Relaxed crystal structures

Tl2SnBr6 (Fm-3m), relaxed in r2SCAN+rVV10:
{"group": "Fm-3m", "cell": {"a": 10.399}, "sites": [["Tl", "8c", 0.25, 0.25, 0.25], ["Sn", "4a", 0, 0, 0], ["Br", "24e", 0.2505, 0, 0]]}

Tl2PdCl6 (Fm-3m), relaxed in r2SCAN:
{"group": "Fm-3m", "cell": {"a": 9.817}, "sites": [["Tl", "8c", 0.25, 0.25, 0.25], ["Pd", "4a", 0, 0, 0], ["Cl", "24e", 0.2371, 0, 0]]}

PtIn2Br6 (Fm-3m), relaxed in r2SCAN+rVV10:
{"group": "Fm-3m", "cell": {"a": 10.166}, "sites": [["In", "8c", 0.25, 0.25, 0.25], ["Pt", "4a", 0, 0, 0], ["Br", "24e", 0.2432, 0, 0]]}
